Relaxed structures: P42/mnm MgSb2O6(100) on Fd-3m Ge(100)

2 cells of MgSb2O6(100) on 5 of Ge(100), with [010] along [01-3]; the film is strained by −3.3% and −3.8% in the plane and +4.0% along its normal. The learned potential PET-MAD placed the film on the substrate, for up to three pairs of terminations. DFT then relaxed up to 6 Å on each side of the interface, with the rest of the substrate held and the rest of the film rigid, and the same atoms of each slab alone.

The interface (80 Ge, 10 H, 16 Mg, 96 O and 32 Sb atoms), relaxed in r2SCAN+rVV10:
234
Lattice="4.0008 8.0016 0 -8.0016 4.0008 0 0 0 56" pbc="T T F"
H -2.807 2.016 6.513
H -1.188 2.007 6.518
H -6.807 6.016 6.513
H -5.189 6.008 6.518
H -2.807 6.016 6.513
H -1.188 6.008 6.518
H 1.194 6.016 6.513
H 2.812 6.008 6.518
H -2.807 10.017 6.513
H -1.188 10.009 6.518
Ge -3.996 2.009 7.457
Ge 0.005 2.009 7.457
Ge -3.996 6.01 7.457
Ge 0.005 6.01 7.457
Ge -3.996 10.011 7.457
Ge 0.003 0.008 8.835
Ge -3.997 4.009 8.835
Ge 0.003 4.009 8.835
Ge -3.997 8.01 8.835
Ge 0.003 8.01 8.835
Ge -5.998 4.005 10.244
Ge -1.997 4.005 10.244
Ge 2.004 4.005 10.244
Ge -1.997 8.006 10.244
Ge 2.004 8.006 10.244
Ge -1.999 2.005 11.665
Ge -6 6.005 11.665
Ge -1.999 6.005 11.665
Ge 2.001 6.005 11.665
Ge -2 10.006 11.665
Ge -4.001 2 13.082
Ge 0 2 13.082
Ge -4.001 6.001 13.082
Ge 0 6.001 13.082
Ge -4.001 10.002 13.082
Ge 0 0 14.496
Ge -4.001 4.001 14.496
Ge 0 4.001 14.496
Ge -4.001 8.002 14.496
Ge 0 8.002 14.496
Ge -6.001 4.001 15.911
Ge -2 4.001 15.911
Ge 2 4.001 15.911
Ge -2 8.002 15.911
Ge 2 8.002 15.911
Ge -2 2 17.325
Ge -6.001 6.001 17.325
Ge -2 6.001 17.325
Ge 2 6.001 17.325
Ge -2 10.002 17.325
Ge -4.001 2 18.74
Ge 0 2 18.74
Ge -4.001 6.001 18.74
Ge 0 6.001 18.74
Ge -4.001 10.002 18.74
Ge 0 0 20.154
Ge -4.001 4.001 20.154
Ge 0 4.001 20.154
Ge -4.001 8.002 20.154
Ge 0 8.002 20.154
Ge -6.001 4.001 21.569
Ge -2 4.001 21.569
Ge 2 4.001 21.569
Ge -2 8.002 21.569
Ge 2 8.002 21.569
Ge -2 2 22.983
Ge -6.001 6.001 22.983
Ge -2 6.001 22.983
Ge 2 6.001 22.983
Ge -2 10.002 22.983
Ge -3.998 2.022 24.418
Ge -0.009 2.01 24.395
Ge -4.001 5.969 24.391
Ge 0.014 6.062 24.37
Ge -4.014 10.002 24.4
Ge 0.027 4.072 25.737
Ge -4.055 7.956 25.779
Ge 0.09 8.031 25.831
Ge 3.967 8.003 25.813
Ge -4.046 4.012 25.889
Ge -1.977 8.053 27.097
Ge -1.929 3.935 27.183
Ge -6.053 7.896 27.23
Ge -6.088 4.035 27.3
Ge 2.041 8.007 27.355
Ge -2.345 6.046 28.349
Ge -2.365 9.959 28.537
Ge -1.377 2.067 28.64
Ge 2.267 5.871 28.602
Ge -6.712 5.977 28.682
O -4.025 9.838 29.168
O -3.465 6.32 29.575
O -2.398 2.479 30.012
O -1.508 9.997 30.047
O 1.412 5.747 30.11
O -6.029 6.045 30.3
Sb 0.385 9.19 31.158
Sb 0.962 3.893 31.298
Mg -4.38 6.473 31.343
Sb -1.685 5.114 31.515
Sb 3.007 7.75 31.466
Mg -2.188 10.563 31.733
O -4.349 2.705 32.23
O -5.263 8.057 32.171
O -1.92 1.216 32.328
O -7.236 4.047 32.289
O -2.589 6.688 32.261
O 0.04 5.346 32.389
O -4.871 5.275 32.947
O 0.5 2.661 32.971
O 2.464 6.626 32.981
O -0.313 8.063 32.968
O -2.953 9.293 32.971
O -2.209 4.019 33.06
Sb -6.657 5.176 33.844
Sb -1.974 7.782 33.845
Sb -4.721 9.088 33.843
Mg -1.306 2.412 33.863
Sb -3.953 3.763 33.873
Mg 0.646 6.516 33.868
O -5.76 3.583 34.629
O 1.572 4.892 34.74
O -3.769 7.583 34.658
O -0.372 0.88 34.757
O -3.115 2.255 34.769
O -1.152 6.262 34.767
O -0.755 3.588 35.443
O -3.425 4.893 35.398
O -6.102 6.257 35.393
O 1.247 7.604 35.435
O -1.424 8.905 35.395
O -4.139 10.24 35.369
Sb 1.018 3.764 36.28
Sb -1.685 5.116 36.278
Mg -4.334 6.442 36.279
Sb 3.018 7.765 36.28
Sb 0.315 9.117 36.278
Mg -2.334 10.443 36.279
O -1.925 1.262 37.151
O -4.556 2.608 37.188
O -7.271 3.964 37.191
O 0.075 5.263 37.151
O -2.555 6.608 37.188
O -5.27 7.965 37.191
O 0.444 2.606 37.785
O -2.27 3.965 37.786
O -4.925 5.264 37.827
O 2.444 6.606 37.785
O -0.269 7.966 37.786
O -2.925 9.264 37.827
Mg -1.335 2.441 38.698
Sb -3.983 3.764 38.697
Sb -6.686 5.117 38.699
Mg 0.666 6.442 38.698
Sb -1.983 7.765 38.697
Sb -4.686 9.118 38.699
O -0.398 0.918 39.613
O -3.113 2.274 39.61
O -5.745 3.617 39.567
O 1.602 4.919 39.613
O -1.112 6.275 39.61
O -3.745 7.618 39.567
O -0.744 3.616 40.245
O -3.4 4.916 40.204
O -6.112 6.277 40.203
O 1.256 7.617 40.245
O -1.4 8.917 40.204
O -4.112 10.278 40.203
Sb 1.018 3.764 41.117
Sb -1.685 5.116 41.115
Mg -4.334 6.442 41.116
Sb 3.018 7.765 41.117
Sb 0.315 9.117 41.115
Mg -2.334 10.443 41.116
O -1.925 1.262 41.988
O -4.556 2.608 42.026
O -7.271 3.964 42.029
O 0.075 5.263 41.988
O -2.555 6.608 42.026
O -5.27 7.965 42.029
O 0.444 2.606 42.622
O -2.27 3.965 42.623
O 2.444 6.606 42.622
O -0.269 7.966 42.623
O -4.925 5.264 42.664
O -2.925 9.264 42.664
Mg -1.335 2.441 43.536
Sb -3.983 3.764 43.534
Sb -6.686 5.117 43.537
Mg 0.666 6.442 43.536
Sb -1.983 7.765 43.534
Sb -4.686 9.118 43.537
O -0.415 0.892 44.424
O -3.125 2.246 44.423
O -5.757 3.597 44.381
O 1.585 4.893 44.424
O -1.124 6.247 44.423
O -3.757 7.597 44.381
O -0.754 3.602 45.125
O -3.41 4.882 45.083
O -6.136 6.248 45.082
O 1.247 7.603 45.125
O -1.41 8.883 45.083
O -4.136 10.249 45.082
Mg -4.346 6.418 45.941
Mg -2.346 10.419 45.941
Sb 1.02 3.784 45.966
Sb -1.672 5.13 45.965
Sb 3.021 7.785 45.966
Sb 0.329 9.13 45.965
O -1.884 1.341 46.813
O -4.546 2.691 46.783
O -7.209 4.019 46.786
O 0.116 5.342 46.813
O -2.546 6.692 46.783
O -5.208 8.02 46.786
O 0.535 2.725 47.556
O -2.226 4.105 47.558
O 2.536 6.726 47.556
O -0.225 8.106 47.558
O -4.863 5.378 47.693
O -2.863 9.379 47.693
Sb -4.009 3.684 48.373
Sb -6.73 5.047 48.373
Sb -2.008 7.684 48.373
Sb -4.73 9.048 48.373
Mg -1.329 2.447 48.492
Mg 0.671 6.447 48.492
O -5.718 3.669 49.342
O -3.718 7.67 49.342
O -0.202 1.173 49.485
O -3.026 2.578 49.483
O 1.799 5.174 49.485
O -1.025 6.579 49.483

The strained slab of P42/mnm MgSb2O6(100) alone (16 Mg, 96 O and 32 Sb atoms), relaxed in r2SCAN+rVV10:
144
Lattice="4.0008 8.0016 0 -8.0016 4.0008 0 0 0 33.6" pbc="T T F"
O -3.213 5.204 7.233
O -6.048 6.62 7.234
O -1.212 9.205 7.233
O -4.048 10.622 7.234
O -0.745 3.681 7.403
O 1.256 7.682 7.403
Mg -4.343 6.486 8.219
Mg -2.343 10.487 8.22
Sb 0.971 3.719 8.344
Sb -1.744 5.077 8.343
Sb 2.971 7.72 8.344
Sb 0.257 9.078 8.343
O -1.88 1.412 9.021
O 0.12 5.412 9.021
O -4.474 2.752 9.166
O -7.253 4.141 9.167
O -2.474 6.753 9.166
O -5.252 8.142 9.167
O 0.446 2.723 9.931
O -2.227 4.059 9.931
O -4.902 5.371 9.902
O 2.447 6.724 9.931
O -0.226 8.06 9.931
O -2.901 9.372 9.902
Sb -3.997 3.818 10.747
Sb -6.687 5.163 10.748
Sb -1.996 7.819 10.747
Sb -4.687 9.164 10.748
Mg -1.36 2.452 10.763
Mg 0.641 6.453 10.763
O -0.419 0.922 11.64
O -3.149 2.287 11.639
O -5.769 3.636 11.584
O 1.581 4.923 11.64
O -1.148 6.288 11.639
O -3.769 7.636 11.585
O -0.771 3.629 12.332
O -3.428 4.927 12.286
O -6.141 6.284 12.287
O 1.229 7.63 12.332
O -1.427 8.928 12.286
O -4.141 10.285 12.286
Sb 1.003 3.799 13.174
Sb -1.7 5.151 13.171
Mg -4.349 6.477 13.172
Sb 3.004 7.8 13.174
Sb 0.301 9.152 13.171
Mg -2.348 10.478 13.172
O -1.94 1.297 14.045
O 0.061 5.298 14.045
O -4.57 2.643 14.082
O -7.285 3.999 14.085
O -2.57 6.643 14.082
O -5.284 8 14.085
O 0.429 2.64 14.678
O -2.284 4 14.68
O -4.94 5.298 14.72
O 2.43 6.641 14.678
O -0.283 8.001 14.68
O -2.939 9.299 14.72
Mg -1.349 2.476 15.592
Sb -3.998 3.799 15.591
Sb -6.7 5.152 15.593
Mg 0.652 6.477 15.592
Sb -1.997 7.8 15.591
Sb -4.7 9.153 15.593
O -0.412 0.953 16.506
O -3.127 2.309 16.504
O -5.76 3.652 16.461
O 1.588 4.954 16.506
O -1.126 6.31 16.504
O -3.759 7.653 16.461
O -0.758 3.651 17.139
O -3.414 4.951 17.098
O -6.126 6.312 17.096
O 1.242 7.652 17.139
O -1.414 8.952 17.098
O -4.126 10.313 17.096
Sb 1.003 3.799 18.011
Sb -1.7 5.151 18.009
Mg -4.349 6.477 18.01
Sb 3.004 7.8 18.011
Sb 0.301 9.152 18.009
Mg -2.348 10.478 18.01
O -1.94 1.297 18.882
O -4.57 2.643 18.92
O -7.285 3.999 18.922
O 0.061 5.298 18.882
O -2.57 6.643 18.92
O -5.284 8 18.922
O 0.429 2.64 19.516
O -2.284 4 19.517
O 2.43 6.641 19.516
O -0.283 8.001 19.517
O -4.94 5.298 19.558
O -2.939 9.299 19.558
Mg -1.349 2.476 20.429
Sb -3.998 3.799 20.428
Sb -6.7 5.152 20.431
Mg 0.652 6.477 20.429
Sb -1.997 7.8 20.428
Sb -4.7 9.153 20.431
O -0.429 0.927 21.318
O -3.139 2.281 21.317
O -5.771 3.631 21.275
O 1.571 4.928 21.318
O -1.139 6.282 21.317
O -3.771 7.632 21.275
O -0.768 3.637 22.018
O -3.424 4.917 21.977
O -6.15 6.283 21.976
O 1.232 7.638 22.018
O -1.424 8.918 21.977
O -4.15 10.284 21.976
Mg -4.36 6.453 22.835
Mg -2.36 10.454 22.835
Sb 1.006 3.819 22.86
Sb -1.686 5.165 22.859
Sb 3.006 7.82 22.86
Sb 0.315 9.165 22.859
O -1.898 1.376 23.707
O -4.561 2.726 23.677
O -7.223 4.054 23.679
O 0.102 5.377 23.707
O -2.56 6.727 23.677
O -5.222 8.055 23.679
O 0.521 2.76 24.45
O 2.522 6.761 24.45
O -2.24 4.14 24.452
O -0.239 8.141 24.452
O -4.877 5.413 24.586
O -2.877 9.414 24.586
Sb -4.023 3.718 25.267
Sb -6.744 5.082 25.266
Sb -2.022 7.719 25.267
Sb -4.744 9.083 25.266
Mg -1.343 2.481 25.385
Mg 0.657 6.482 25.385
O -5.733 3.704 26.236
O -3.732 7.705 26.236
O -0.216 1.208 26.379
O -3.04 2.613 26.377
O 1.785 5.209 26.379
O -1.04 6.614 26.377
